Relaxed point defects in PAs3B4 (P-43m)

Each is one defect in a periodic cell, named by the atoms that it adds and removes. Nearby atoms may have rearranged, and its site needn't be the most stable one. Unless it was free, the lattice is the bulk crystal's, which may come from another functional.

One P vacancy (As27B36P8, charge -1, atomic moments summing to 1 μB), loosely relaxed in r2SCAN:
71
Lattice="0 9.4422 4.7211 9.4422 -4.7211 0 4.7211 0 -9.4422" pbc="T T T"
B 8.289 -1.149 -8.295
B 6.011 1.262 -8.182
As 9.446 -2.362 -7.09
As 7.095 0.01 -7.079
As 11.81 -0.005 -7.088
As 4.733 2.355 -7.088
B 10.59 -1.153 -5.878
B 5.869 -1.146 -5.883
B 3.574 1.143 -5.883
B 8.313 1.145 -5.861
B 13.007 1.145 -5.87
B 5.863 3.581 -5.863
B 10.593 3.57 -5.871
As 7.079 -2.356 -4.727
As 11.806 -2.365 -4.727
P 4.724 0.001 -4.729
P 9.444 -0.002 -4.724
As 11.792 2.345 -4.717
As 7.087 2.361 -4.725
P 4.721 4.728 -4.714
P 9.448 4.718 -4.722
As 7.07 7.094 -4.718
B 10.583 -3.572 -3.578
B 8.293 -1.14 -3.594
B 5.867 1.149 -3.578
B 10.576 1.127 -3.579
B 3.567 3.569 -3.576
B 8.292 3.57 -3.573
B 5.863 5.873 -3.567
B 10.596 5.864 -3.579
B 12.894 3.428 -3.461
As 9.434 -2.354 -2.376
As 2.347 0.004 -2.352
As 7.08 -0.002 -2.366
As 4.719 2.358 -2.361
As 9.442 2.356 -2.362
As 2.359 4.717 -2.358
As 7.082 4.722 -2.362
As 11.807 4.713 -2.366
As 4.712 7.074 -2.35
B 8.171 -3.46 -1.296
B 10.585 -1.16 -1.152
B 8.286 1.143 -1.153
B 3.56 1.154 -1.15
B 5.866 3.569 -1.153
B 8.288 5.87 -1.153
B 5.855 -1.144 -1.149
B 10.578 3.576 -1.146
B 3.569 5.853 -1.139
As 7.085 -2.365 -0.012
P 4.713 0.005 -0.003
P 9.441 -0.008 -0.007
As 2.37 2.369 0.009
As 7.082 2.359 -0.001
P 4.72 4.723 -0.001
P 9.434 4.722 0.004
As 2.356 7.083 0.002
B 8.293 -1.161 1.139
B 5.867 1.145 1.146
B 3.59 3.584 1.146
B 8.281 3.574 1.148
B 1.14 5.863 1.143
B 5.852 5.866 1.129
B 3.569 8.299 1.14
As 7.065 4.727 2.346
As 4.726 2.362 2.362
As 9.435 2.368 2.368
As 2.364 4.723 2.362
As 4.715 7.084 2.357
B 1.215 8.219 3.496
B 3.571 5.867 3.578

One P vacancy (As27B36P8, charge -2, atomic moments summing to 0.5 μB), loosely relaxed in r2SCAN:
71
Lattice="0 9.4422 4.7211 9.4422 -4.7211 0 4.7211 0 -9.4422" pbc="T T T"
B 8.283 -1.141 -8.295
B 5.947 1.238 -8.211
As 9.442 -2.361 -7.09
As 7.064 0.02 -7.096
As 11.812 -0.002 -7.086
As 4.733 2.35 -7.095
As 9.437 2.368 -7.074
B 5.866 -1.144 -5.882
B 10.586 -1.149 -5.875
B 3.57 1.145 -5.883
B 8.3 1.134 -5.87
B 13.007 1.154 -5.864
B 5.844 3.579 -5.862
B 10.592 3.568 -5.868
As 7.075 -2.354 -4.718
As 11.802 -2.366 -4.724
P 4.726 0.003 -4.734
P 9.439 0.006 -4.726
As 7.079 2.361 -4.729
As 11.813 2.375 -4.704
P 4.721 4.734 -4.713
P 9.455 4.713 -4.718
As 7.093 7.073 -4.724
B 10.575 -3.571 -3.568
B 8.3 -1.143 -3.589
B 5.865 1.147 -3.574
B 10.582 1.139 -3.593
B 3.561 3.575 -3.574
B 8.287 3.569 -3.576
B 5.855 5.883 -3.569
B 10.597 5.867 -3.576
B 12.925 3.49 -3.491
As 2.366 0 -2.37
As 7.08 -0.006 -2.359
As 11.797 0.007 -2.361
As 4.71 2.359 -2.359
As 9.449 2.365 -2.363
As 7.077 4.729 -2.364
As 11.816 4.705 -2.376
As 4.699 7.102 -2.37
As 9.419 -2.372 -2.347
B 8.223 -3.504 -1.216
B 10.58 -1.156 -1.157
B 8.287 1.15 -1.155
B 5.863 3.57 -1.152
B 5.854 -1.139 -1.13
B 3.55 1.157 -1.141
B 10.575 3.594 -1.142
B 3.583 5.853 -1.146
B 8.282 5.873 -1.148
As 7.097 -2.378 -0.021
P 4.708 0.013 0
P 9.439 -0.008 -0.009
As 2.335 2.359 0.014
As 7.082 2.365 0.006
P 4.719 4.719 0.007
P 9.427 4.722 0.014
As 2.36 7.084 -0.014
B 8.288 -1.161 1.139
B 3.579 3.574 1.134
B 1.139 5.857 1.127
B 5.863 5.855 1.141
B 3.582 8.293 1.133
B 5.864 1.153 1.154
B 8.276 3.582 1.163
As 9.441 2.356 2.354
As 2.357 4.713 2.358
As 7.088 4.743 2.386
As 4.729 7.082 2.363
B 1.288 8.152 3.431
B 3.582 5.849 3.572

One As vacancy (As26B36P9, charge -1, atomic moments summing to 1 μB), loosely relaxed in r2SCAN:
71
Lattice="0 9.4422 4.7211 9.4422 -4.7211 0 4.7211 0 -9.4422" pbc="T T T"
B 5.946 1.058 -8.384
B 8.305 -1.159 -8.292
As 9.458 -2.364 -7.077
As 7.074 0 -7.088
As 11.816 0.005 -7.077
B 5.866 -1.151 -5.874
B 10.602 -1.152 -5.87
B 8.283 1.145 -5.88
B 13.007 1.155 -5.868
B 10.59 3.572 -5.873
B 3.555 1.107 -5.772
B 5.858 3.601 -5.845
As 7.045 2.352 -4.751
As 7.082 -2.358 -4.725
As 11.817 -2.363 -4.716
P 4.721 -0.007 -4.716
P 9.443 0.002 -4.723
As 11.807 2.368 -4.718
P 4.71 4.706 -4.737
P 9.446 4.723 -4.72
As 7.086 7.08 -4.722
B 10.584 -3.567 -3.56
B 8.292 -1.153 -3.574
B 5.87 1.136 -3.576
B 10.589 1.153 -3.577
B 3.563 3.578 -3.572
B 8.284 3.57 -3.59
B 13.02 3.578 -3.577
B 5.862 5.861 -3.584
B 10.61 5.871 -3.565
As 2.367 -0.001 -2.358
As 7.089 0.004 -2.359
As 11.798 -0.001 -2.357
As 4.725 2.361 -2.369
As 9.442 2.381 -2.38
As 7.084 4.723 -2.366
As 11.851 4.752 -2.355
As 4.725 7.078 -2.366
As 9.438 -2.358 -2.349
B 3.579 1.151 -1.155
B 8.299 1.162 -1.163
B 5.865 3.57 -1.156
B 10.606 3.588 -1.16
B 3.566 5.872 -1.153
B 8.295 5.867 -1.151
B 8.293 -3.578 -1.137
B 5.889 -1.163 -1.134
B 10.581 -1.143 -1.146
As 7.126 -2.356 0.038
P 0.014 0.004 0.004
P 4.731 0.001 0.004
P 9.439 0.013 -0.003
As 2.349 2.36 0.003
As 7.084 2.364 -0.003
P 4.717 4.723 -0.002
P 9.453 4.727 0
As 2.368 7.088 0.002
B 8.271 -1.046 1.106
B 3.556 3.571 1.145
B 8.293 3.57 1.146
B 1.144 5.874 1.135
B 5.869 5.865 1.149
B 5.864 1.159 1.154
B 3.581 8.282 1.161
As 4.713 2.369 2.362
As 9.446 2.358 2.356
As 2.323 4.7 2.351
As 7.089 4.727 2.363
As 4.724 7.064 2.377
B 3.567 5.856 3.572
B 1.145 8.283 3.562

One As vacancy (As26B36P9, charge -2, atomic moments summing to 0.6 μB), loosely relaxed in r2SCAN:
71
Lattice="0 9.4422 4.7211 9.4422 -4.7211 0 4.7211 0 -9.4422" pbc="T T T"
P 4.737 0.01 -9.43
B 5.881 1.101 -8.357
B 8.289 -1.144 -8.277
As 9.453 -2.365 -7.079
As 7.04 0.029 -7.098
As 11.835 -0.013 -7.076
As 9.435 2.359 -7.078
B 10.604 -1.158 -5.871
B 5.862 -1.131 -5.861
B 8.268 1.148 -5.875
B 13.021 1.145 -5.867
B 10.591 3.564 -5.869
B 3.568 1.106 -5.819
B 5.871 3.629 -5.821
As 7.043 2.377 -4.753
As 11.844 -2.375 -4.747
P 4.7 0.019 -4.732
P 9.439 0.002 -4.732
As 11.815 2.358 -4.719
P 4.737 4.715 -4.726
P 9.447 4.715 -4.711
As 7.084 7.083 -4.715
B 10.6 -3.559 -3.577
B 8.289 -1.154 -3.577
B 5.866 1.146 -3.588
B 10.59 1.145 -3.58
B 3.569 3.579 -3.586
B 8.292 3.555 -3.58
B 13.014 3.58 -3.576
B 5.855 5.881 -3.561
B 10.608 5.861 -3.558
As 9.441 -2.366 -2.359
As 2.37 0.003 -2.36
As 7.079 0.006 -2.366
As 4.723 2.364 -2.373
As 9.448 2.364 -2.368
As 2.365 4.719 -2.361
As 7.084 4.722 -2.366
As 11.851 4.747 -2.339
As 4.724 7.099 -2.349
B 10.588 -1.155 -1.156
B 8.298 1.15 -1.163
B 5.864 3.569 -1.153
B 10.606 3.571 -1.166
B 8.294 -3.581 -1.143
B 5.876 -1.159 -1.142
B 3.574 1.162 -1.148
B 3.569 5.872 -1.148
B 8.294 5.864 -1.147
As 7.106 -2.368 0.018
P 4.722 0.002 0.007
P 9.453 0.006 -0.013
As 2.333 2.351 0.021
As 7.088 2.362 -0.003
P 4.715 4.717 0.004
P 9.462 4.723 -0.006
As 2.374 7.09 0.008
As 7.076 7.084 -0.007
B 8.256 -1.058 1.054
B 3.552 3.57 1.15
B 8.302 3.569 1.144
B 1.156 5.86 1.141
B 5.875 1.147 1.158
B 5.869 5.863 1.151
B 3.597 8.288 1.161
As 9.457 2.351 2.354
As 2.331 4.696 2.379
As 7.089 4.718 2.363
As 4.724 7.064 2.381
B 3.575 5.854 3.579
B 1.142 8.289 3.563

One B vacancy (As27B35P9, charge -3), relaxed in r2SCAN:
71
Lattice="0 9.4422 4.7211 9.4422 -4.7211 0 4.7211 0 -9.4422" pbc="T T T"
B 8.285 -1.135 -8.266
As 9.445 -2.357 -7.09
As 11.809 -0.003 -7.09
As 7.034 0.085 -7.135
As 4.796 2.319 -7.119
B 10.593 -1.152 -5.87
B 5.898 -1.126 -5.877
B 8.298 1.115 -5.871
B 13.008 1.147 -5.873
B 3.582 1.182 -5.873
B 5.838 3.579 -5.864
B 10.586 3.563 -5.88
As 11.807 -2.365 -4.72
As 7.076 -2.348 -4.722
P 4.73 0.011 -4.729
P 9.45 0.002 -4.715
As 7.089 2.362 -4.737
As 11.793 2.355 -4.718
P 4.73 4.734 -4.71
P 9.447 4.723 -4.721
As 7.081 7.103 -4.716
B 10.582 -3.569 -3.561
B 8.301 -1.157 -3.571
B 10.59 1.129 -3.581
B 5.878 1.158 -3.58
B 3.571 3.576 -3.571
B 8.288 3.569 -3.575
B 13.009 3.565 -3.609
B 5.861 5.889 -3.564
B 10.598 5.863 -3.566
As 7.089 0.001 -2.362
As 4.722 2.356 -2.36
As 9.45 2.357 -2.364
As 2.356 4.717 -2.352
As 7.084 4.73 -2.36
As 11.828 4.725 -2.362
As 4.726 7.11 -2.357
As 9.443 -2.367 -2.34
As 2.359 0.007 -2.344
B 8.281 -3.611 -1.152
B 5.866 3.576 -1.154
B 10.595 3.575 -1.156
B 3.577 5.874 -1.159
B 5.873 -1.15 -1.141
B 10.622 -1.169 -1.139
B 8.299 1.142 -1.146
B 3.565 1.178 -1.137
B 8.291 5.876 -1.147
As 7.101 -2.366 0.007
P 4.715 0.006 0.003
P 9.453 -0.022 -0.002
As 7.081 2.36 -0.001
P 4.726 4.735 0.002
P 9.446 4.725 0.003
As 2.367 7.083 0
As 2.316 2.307 0.082
B 3.572 3.578 1.115
B 8.287 3.569 1.146
B 1.145 5.851 1.135
B 5.865 5.868 1.133
B 3.571 8.306 1.149
B 8.305 -1.158 1.178
B 5.859 1.155 1.154
As 9.45 2.346 2.344
As 4.706 2.364 2.358
As 2.362 4.71 2.359
As 7.068 4.727 2.354
As 4.723 7.084 2.362
B 3.56 5.873 3.574
B 1.114 8.284 3.559
P 9.436 4.707 4.705

One B vacancy (As27B35P9, charge -2, atomic moments summing to 0.6 μB), loosely relaxed in r2SCAN:
71
Lattice="0 9.4422 4.7211 9.4422 -4.7211 0 4.7211 0 -9.4422" pbc="T T T"
B 8.279 -1.124 -8.261
As 9.438 -2.351 -7.085
As 11.814 -0.011 -7.089
As 7.03 0.086 -7.093
As 4.772 2.324 -7.129
As 9.431 2.36 -7.082
B 10.601 -1.157 -5.872
B 5.9 -1.145 -5.871
B 3.596 1.147 -5.892
B 8.313 1.111 -5.859
B 13.015 1.142 -5.878
B 5.879 3.557 -5.891
B 10.587 3.563 -5.878
As 7.081 -2.354 -4.715
As 11.819 -2.367 -4.731
P 4.731 -0.004 -4.722
P 9.458 -0.005 -4.709
As 11.788 2.345 -4.726
As 7.097 2.354 -4.727
P 4.733 4.714 -4.73
P 9.446 4.726 -4.721
P 14.104 4.715 -4.723
As 7.08 7.109 -4.709
B 10.594 -3.571 -3.571
B 8.303 -1.157 -3.57
B 10.593 1.129 -3.579
B 5.875 1.153 -3.577
B 3.579 3.569 -3.579
B 8.294 3.572 -3.573
B 12.995 3.552 -3.603
B 5.871 5.874 -3.577
B 10.596 5.869 -3.567
As 7.084 -0.002 -2.361
As 9.449 2.355 -2.365
As 2.364 4.72 -2.362
As 7.087 4.726 -2.361
As 11.811 4.712 -2.364
As 4.728 7.095 -2.365
As 9.447 -2.363 -2.345
As 2.354 0.011 -2.336
As 4.714 2.355 -2.349
B 8.273 -3.603 -1.163
B 10.62 -1.151 -1.151
B 8.292 1.147 -1.151
B 5.869 3.576 -1.155
B 10.589 3.57 -1.151
B 3.579 5.874 -1.161
B 5.861 -1.143 -1.143
B 3.551 1.179 -1.122
B 8.294 5.874 -1.145
As 7.084 -2.362 -0.008
P 4.704 0.012 0.009
P 9.45 -0.004 -0.01
As 7.08 2.361 -0.001
P 4.733 4.741 -0.003
P 9.443 4.722 0.005
As 2.366 7.084 0.001
As 2.305 2.358 0.089
B 8.31 -1.166 1.145
B 3.589 3.591 1.114
B 1.147 5.863 1.141
B 5.867 5.871 1.135
B 5.867 1.149 1.152
B 8.286 3.57 1.15
B 3.565 8.304 1.155
As 9.45 2.361 2.358
As 2.377 4.724 2.354
As 7.061 4.724 2.351
As 4.722 7.087 2.361
B 3.565 5.883 3.579
B 1.118 8.308 3.586

One interstitial P atom (As27B36P10, charge +1, atomic moments summing to 1.2 μB), loosely relaxed in r2SCAN:
73
Lattice="0 9.4422 4.7211 9.4422 -4.7211 0 4.7211 0 -9.4422" pbc="T T T"
B 8.339 -1.155 -8.289
B 6.2 1.254 -8.193
As 9.453 -2.365 -7.057
As 11.819 -0.003 -7.078
As 4.728 2.312 -7.131
As 9.441 2.35 -7.084
As 7.21 -0.014 -7.011
B 10.608 -1.157 -5.859
B 5.891 -1.139 -5.911
B 3.572 1.111 -5.882
B 13.027 1.145 -5.852
B 5.875 3.547 -5.892
B 10.567 3.533 -5.874
B 8.349 1.135 -5.814
P 4.764 -0.009 -4.764
As 7.082 -2.357 -4.73
As 11.819 -2.37 -4.717
P 9.453 -0.031 -4.686
As 11.713 2.266 -4.729
As 7.095 2.353 -4.728
P 4.733 4.705 -4.732
P 9.458 4.684 -4.72
As 7.199 6.999 -4.714
P 13.191 4.904 -4.508
B 10.589 -3.596 -3.562
B 8.287 -1.171 -3.562
B 5.886 1.144 -3.594
B 3.582 3.564 -3.576
B 8.286 3.567 -3.572
B 5.877 5.868 -3.598
B 10.56 5.865 -3.559
B 10.552 1.096 -3.546
B 12.733 3.431 -3.445
As 2.489 -0.001 -2.469
As 7.076 0.002 -2.364
As 4.758 2.37 -2.377
As 2.359 4.705 -2.365
As 7.089 4.729 -2.359
As 4.716 7.095 -2.393
As 9.426 -2.394 -2.326
As 9.414 2.344 -2.348
As 11.671 4.698 -2.239
B 7.982 -3.462 -1.262
B 5.789 -1.085 -1.182
B 3.6 1.184 -1.168
B 5.882 3.582 -1.152
B 3.562 5.869 -1.177
B 10.583 -1.157 -1.131
B 8.273 1.14 -1.142
B 10.495 3.545 -1.077
B 8.285 5.87 -1.137
P 0.956 0.095 -0.153
As 6.942 -2.245 -0.006
P 4.708 0.035 -0.008
P 9.44 0.004 -0.001
As 7.084 2.366 0.013
As 2.482 2.477 -0.007
P 9.403 4.719 0.042
P 4.732 4.757 -0.03
As 2.352 7.076 -0.009
B 8.287 -1.157 1.12
B 5.875 1.149 1.148
B 3.637 3.64 1.144
B 5.84 5.89 1.093
B 3.633 8.276 1.063
B 8.273 3.588 1.186
B 1.146 5.866 1.153
As 6.963 4.703 2.296
As 4.719 7.079 2.335
As 9.454 2.374 2.381
As 2.371 4.717 2.358
B 1.436 8.143 3.429
B 3.627 5.814 3.563

One interstitial P atom (As27B36P10, charge -1), loosely relaxed in r2SCAN:
73
Lattice="0 9.4422 4.7211 9.4422 -4.7211 0 4.7211 0 -9.4422" pbc="T T T"
P 5.672 -0.298 -9.106
B 8.36 -1.145 -8.274
B 6.162 1.272 -8.186
As 11.845 0.007 -7.053
As 4.77 2.33 -7.101
As 9.458 2.358 -7.068
As 9.472 -2.353 -7.048
As 7.229 0.033 -6.984
B 5.9 -1.12 -5.907
B 3.596 1.13 -5.871
B 10.589 3.533 -5.861
B 5.894 3.553 -5.87
B 10.625 -1.153 -5.84
B 8.386 1.139 -5.78
B 13.041 1.157 -5.823
P 13.241 4.411 -5.025
As 11.84 -2.364 -4.702
P 4.779 -0.002 -4.745
P 9.457 -0.049 -4.66
As 11.682 2.226 -4.68
As 7.125 2.359 -4.702
P 4.759 4.715 -4.711
P 9.494 4.678 -4.706
As 7.257 6.984 -4.734
B 5.906 1.146 -3.572
B 3.6 3.572 -3.556
B 5.901 5.889 -3.596
B 10.605 -3.583 -3.548
B 8.287 -1.194 -3.55
B 10.531 1.053 -3.517
B 12.667 3.474 -3.459
B 8.309 3.572 -3.547
B 10.582 5.875 -3.543
As 2.497 0.024 -2.429
As 4.78 2.376 -2.356
As 4.713 7.153 -2.431
As 9.434 -2.396 -2.312
As 7.098 -0.005 -2.342
As 9.437 2.345 -2.322
As 2.37 4.709 -2.342
As 7.104 4.744 -2.348
As 11.711 4.727 -2.258
B 8.039 -3.461 -1.223
B 3.622 1.188 -1.154
B 3.581 5.888 -1.179
B 10.594 -1.163 -1.124
B 5.838 -1.11 -1.142
B 8.292 1.142 -1.116
B 5.899 3.59 -1.135
B 10.535 3.57 -1.071
B 8.302 5.88 -1.127
As 7.017 -2.288 0.028
P 4.738 0.032 0.007
P 9.465 0.005 0.027
As 2.458 2.431 0
As 7.107 2.374 0.036
P 4.722 4.763 -0.032
As 2.378 7.086 0.007
As 7.071 7.084 -0.009
P 9.425 4.723 0.05
B 3.625 3.614 1.134
B 5.825 5.892 1.075
B 3.64 8.3 1.094
B 8.314 -1.155 1.155
B 5.895 1.154 1.169
B 8.291 3.603 1.204
B 1.157 5.887 1.179
As 6.97 4.75 2.291
As 4.742 7.083 2.347
As 9.492 2.429 2.447
As 2.394 4.716 2.366
B 1.522 8.215 3.479
B 3.677 5.786 3.567

One interstitial P atom (As27B36P10, charge -3), loosely relaxed in r2SCAN:
73
Lattice="0 9.4422 4.7211 9.4422 -4.7211 0 4.7211 0 -9.4422" pbc="T T T"
B 5.932 1.147 -8.413
B 8.046 -1.104 -8.158
As 9.401 -2.298 -7.108
As 11.847 -0.009 -7.109
As 4.778 2.325 -7.094
As 6.95 -0.129 -6.702
B 10.607 -1.138 -5.905
B 13.015 1.134 -5.869
B 10.553 3.54 -5.904
B 5.884 3.568 -5.865
B 3.584 1.137 -5.845
B 8.279 1.107 -5.798
B 5.737 -1.259 -5.67
As 11.81 -2.365 -4.731
P 9.49 0.001 -4.732
As 7.088 2.364 -4.694
As 11.798 2.374 -4.744
P 4.713 4.7 -4.705
P 9.451 4.726 -4.721
As 7.041 7.075 -4.668
P 4.659 -0.025 -4.643
B 10.617 -3.57 -3.569
B 8.35 -1.158 -3.631
B 10.613 1.185 -3.596
B 3.554 3.552 -3.567
B 8.288 3.594 -3.559
B 13.004 3.583 -3.583
B 5.837 5.851 -3.555
B 10.587 5.891 -3.589
B 5.86 1.137 -3.549
As 9.458 -2.354 -2.384
As 2.368 -0.068 -2.362
As 7.176 -0.005 -2.428
As 11.797 0.04 -2.415
As 9.451 2.389 -2.366
As 11.805 4.743 -2.359
As 4.69 2.327 -2.305
As 7.071 4.727 -2.343
As 4.693 7.075 -2.333
B 6.113 -1.268 -1.281
B 10.456 -0.954 -1.276
B 8.327 -3.622 -1.169
B 3.769 0.853 -1.2
B 8.26 1.215 -1.162
B 3.542 5.854 -1.162
B 5.834 3.581 -1.138
B 10.592 3.588 -1.146
B 8.285 5.886 -1.145
P 5.143 -0.086 -0.228
As 7.172 -2.419 -0.018
P 9.391 0.067 -0.036
As 7.094 2.42 -0.008
P 4.711 4.738 -0.005
P 9.456 4.746 0.012
As 2.354 7.067 -0.007
As 2.064 2.831 0.07
As 7.073 7.039 0.057
P 3.037 0.677 0.537
B 8.333 -1.156 1.125
B 5.961 1.126 1.084
B 8.306 3.594 1.142
B 1.132 5.875 1.141
B 3.535 3.671 1.152
B 5.871 5.821 1.173
B 3.539 8.241 1.176
As 4.643 2.268 2.269
As 9.439 2.362 2.355
As 7.071 4.691 2.367
As 2.377 4.781 2.408
As 4.762 7.052 2.378
B 3.577 5.916 3.637
B 1.138 8.259 3.578
P 0.018 9.426 4.697

One interstitial As atom (As28B36P9, charge +1), loosely relaxed in r2SCAN:
73
Lattice="0 9.4422 4.7211 9.4422 -4.7211 0 4.7211 0 -9.4422" pbc="T T T"
B 8.33 -1.148 -8.303
B 6.197 1.348 -8.199
As 9.45 -2.364 -7.068
As 11.814 -0.004 -7.087
As 4.728 2.335 -7.117
As 7.186 -0.004 -7.046
B 10.603 -1.159 -5.869
B 5.881 -1.135 -5.92
B 3.576 1.12 -5.867
B 13.018 1.128 -5.861
B 10.58 3.536 -5.874
B 5.87 3.563 -5.887
B 8.336 1.143 -5.836
P 4.766 -0.007 -4.761
As 7.084 -2.359 -4.735
As 11.822 -2.363 -4.72
P 9.439 -0.039 -4.702
As 11.692 2.234 -4.739
As 7.092 2.36 -4.735
P 4.737 4.712 -4.73
P 9.461 4.688 -4.722
As 7.189 7.004 -4.715
P 13.053 5.001 -4.23
B 10.598 -3.596 -3.576
B 8.282 -1.173 -3.576
B 5.889 1.146 -3.597
B 10.535 1.077 -3.56
B 3.585 3.57 -3.578
B 8.288 3.562 -3.577
B 5.872 5.868 -3.593
B 10.568 5.863 -3.569
B 12.701 3.345 -3.459
As 2.493 -0.003 -2.476
As 7.079 0.002 -2.372
As 9.415 2.335 -2.355
As 4.76 2.372 -2.382
As 2.367 4.711 -2.371
As 7.094 4.725 -2.365
As 4.706 7.08 -2.385
As 9.456 -2.377 -2.349
As 11.668 4.686 -2.206
B 8.077 -3.48 -1.214
B 5.797 -1.076 -1.186
B 3.6 1.185 -1.172
B 5.888 3.58 -1.154
B 3.575 5.86 -1.162
B 10.598 -1.144 -1.145
B 8.276 1.134 -1.149
B 10.491 3.519 -1.066
B 8.289 5.865 -1.144
As 0.818 0.099 -0.18
As 6.968 -2.236 -0.026
P 4.71 0.038 -0.014
P 9.444 -0.002 -0.01
As 7.085 2.36 0.005
As 2.506 2.506 -0.016
P 9.407 4.71 0.039
P 4.759 4.756 -0.012
As 2.358 7.063 -0.005
B 8.287 -1.147 1.124
B 5.872 1.152 1.146
B 1.148 5.847 1.142
B 5.879 5.888 1.122
B 3.637 8.267 1.063
B 8.281 3.57 1.178
B 3.655 3.655 1.15
As 7.033 4.698 2.335
As 4.733 7.08 2.339
As 9.447 2.338 2.356
As 4.729 2.361 2.354
As 2.375 4.717 2.359
B 1.42 8.099 3.377
B 3.627 5.818 3.557

One interstitial As atom (As28B36P9, charge +3), loosely relaxed in r2SCAN:
73
Lattice="0 9.4422 4.7211 9.4422 -4.7211 0 4.7211 0 -9.4422" pbc="T T T"
B 8.341 -1.144 -8.292
B 6.167 1.323 -8.115
As 9.444 -2.359 -7.054
As 11.804 0 -7.079
As 4.708 2.351 -7.092
As 9.431 2.352 -7.086
As 7.218 -0.007 -6.986
B 10.608 -1.152 -5.859
B 5.893 -1.131 -5.899
B 3.582 1.12 -5.874
B 10.576 3.537 -5.882
B 5.88 3.563 -5.874
B 13.031 1.14 -5.848
B 8.357 1.151 -5.799
P 4.765 0.001 -4.76
As 7.075 -2.354 -4.731
As 11.813 -2.363 -4.719
P 9.449 -0.025 -4.691
As 11.692 2.24 -4.73
As 7.094 2.363 -4.717
P 4.731 4.711 -4.723
P 9.463 4.689 -4.716
P 13.063 4.723 -4.711
As 7.215 6.98 -4.71
B 10.597 -3.59 -3.572
B 8.285 -1.16 -3.563
B 5.891 1.147 -3.589
B 3.588 3.566 -3.573
B 8.301 3.572 -3.568
B 5.888 5.866 -3.593
B 10.569 5.871 -3.555
B 10.544 1.096 -3.526
B 12.748 3.421 -3.418
As 2.498 0.02 -2.483
As 9.442 -2.364 -2.355
As 7.075 0.009 -2.359
As 11.798 -0.017 -2.365
As 4.755 2.371 -2.377
As 7.094 4.727 -2.356
As 4.73 7.079 -2.372
As 9.408 2.346 -2.339
As 11.678 4.724 -2.239
B 8.028 -3.433 -1.296
B 5.808 -1.097 -1.182
B 3.608 1.175 -1.169
B 5.885 3.582 -1.155
B 3.563 5.869 -1.173
B 10.584 -1.148 -1.133
B 8.277 1.142 -1.135
B 10.515 3.549 -1.087
B 8.289 5.875 -1.135
As 6.958 -2.252 0.016
As 0.956 -0.005 -0.013
P 4.717 0.03 -0.006
P 9.436 0.006 0.001
As 7.072 2.366 0.007
As 2.471 2.47 -0.023
P 4.725 4.744 -0.033
P 9.407 4.726 0.032
As 2.35 7.077 -0.009
B 8.297 -1.149 1.126
B 3.627 3.636 1.145
B 1.151 5.863 1.146
B 5.829 5.903 1.089
B 3.633 8.28 1.06
B 5.875 1.153 1.15
B 8.279 3.592 1.166
As 6.954 4.705 2.26
As 4.714 7.087 2.333
As 9.431 2.366 2.365
As 2.364 4.717 2.358
B 1.455 8.115 3.374
B 3.643 5.805 3.549

One interstitial As atom (As28B36P9, charge -1), loosely relaxed in r2SCAN:
73
Lattice="0 9.4422 4.7211 9.4422 -4.7211 0 4.7211 0 -9.4422" pbc="T T T"
P 14.142 -4.707 -9.416
B 5.861 1.13 -8.27
B 8.129 -1.317 -7.984
As 4.707 2.374 -7.083
As 9.428 -2.41 -6.953
As 11.894 0.01 -6.966
As 6.953 -0.025 -6.926
As 9.468 2.503 -6.903
B 3.547 1.161 -5.854
B 5.855 3.595 -5.874
B 5.772 -1.171 -5.759
B 10.608 -1.139 -5.849
B 8.278 1.167 -5.819
B 13.067 1.189 -5.809
B 10.594 3.684 -5.738
As 11.788 -2.346 -4.705
P 4.662 -0.002 -4.677
P 9.474 0.009 -4.728
As 7.067 2.386 -4.711
As 11.809 2.392 -4.675
P 4.737 4.782 -4.715
As 7.082 7.106 -4.676
P 9.428 4.788 -4.644
B 10.517 -3.581 -3.607
B 8.361 -1.164 -3.64
B 5.849 1.161 -3.601
B 10.576 1.167 -3.554
B 3.55 3.667 -3.646
B 8.267 3.593 -3.546
B 13.001 3.588 -3.533
B 5.868 5.877 -3.545
B 10.555 5.926 -3.523
As 7.175 -0.023 -2.48
As 4.682 2.471 -2.495
As 2.252 -0.017 -2.438
As 11.783 0.004 -2.356
As 9.443 -2.354 -2.347
As 9.415 2.371 -2.345
As 7.062 4.716 -2.326
As 11.781 4.744 -2.339
As 4.704 7.084 -2.327
B 3.453 1.234 -1.492
B 5.954 -1.284 -1.422
B 5.822 3.542 -1.156
B 8.268 -3.547 -1.124
B 10.595 -1.159 -1.126
B 8.27 1.125 -1.143
B 10.554 3.579 -1.141
B 8.262 5.811 -1.089
B 3.548 5.852 -1.149
P 5.065 0.31 -0.994
As 7.034 -2.312 -0.001
P 9.441 0.001 0
As 2.415 2.3 -0.003
As 7.02 2.309 0.035
P 4.712 4.694 -0.017
P 9.392 4.699 0.024
As 2.333 7.072 -0.013
As 7.067 7.06 0.026
As 4.369 0.325 0.955
B 8.273 -1.117 1.149
B 5.848 5.809 1.121
B 3.509 8.273 1.146
B 3.588 3.567 1.168
B 8.27 3.556 1.17
B 1.13 5.877 1.157
B 6.016 1.301 1.533
As 4.692 7.004 2.287
As 9.439 2.375 2.383
As 2.355 4.732 2.363
As 7.072 4.73 2.393
B 3.56 5.887 3.6
B 1.128 8.313 3.6
